Relaxed crystal structures

Fe4N3 (R-3m), relaxed in r2SCAN:
{"group": "R-3m", "cell": {"a": 3.289, "c": 24.138}, "sites": [["Fe", "6c", 0, 0, 0.2978], ["Fe", "6c", 0, 0, 0.13], ["N", "3a", 0, 0, 0], ["N", "6c", 0, 0, 0.2182]]}

Fe8N7 (R-3m), relaxed in r2SCAN:
{"group": "R-3m", "cell": {"a": 3.226, "c": 54.965}, "sites": [["Fe", "6c", 0, 0, 0.3157], ["Fe", "6c", 0, 0, 0.0624], ["Fe", "6c", 0, 0, 0.2254], ["Fe", "6c", 0, 0, 0.1515], ["N", "3a", 0, 0, 0], ["N", "6c", 0, 0, 0.2828], ["N", "6c", 0, 0, 0.0957], ["N", "6c", 0, 0, 0.1916]]}

Fe6N5 (R-3m), relaxed in r2SCAN:
{"group": "R-3m", "cell": {"a": 3.222, "c": 39.602}, "sites": [["Fe", "6c", 0, 0, 0.3557], ["Fe", "6c", 0, 0, 0.2491], ["Fe", "6c", 0, 0, 0.1447], ["N", "3a", 0, 0, 0], ["N", "6c", 0, 0, 0.4035], ["N", "6c", 0, 0, 0.1998]]}

Fe8N7 (R3m), relaxed in r2SCAN:
{"group": "R3m", "cell": {"a": 3.193, "c": 54.934}, "sites": [["Fe", "3a", 0, 0, 0.6831], ["Fe", "3a", 0, 0, 0.3947], ["Fe", "3a", 0, 0, 0.1074], ["Fe", "3a", 0, 0, 0.82], ["Fe", "3a", 0, 0, 0.5327], ["Fe", "3a", 0, 0, 0.2434], ["Fe", "3a", 0, 0, 0.6077], ["Fe", "3a", 0, 0, 0.3167], ["N", "3a", 0, 0, -0.0001], ["N", "3a", 0, 0, 0.7173], ["N", "3a", 0, 0, 0.4296], ["N", "3a", 0, 0, 0.1424], ["N", "3a", 0, 0, 0.8551], ["N", "3a", 0, 0, 0.5685], ["N", "3a", 0, 0, 0.2818]]}
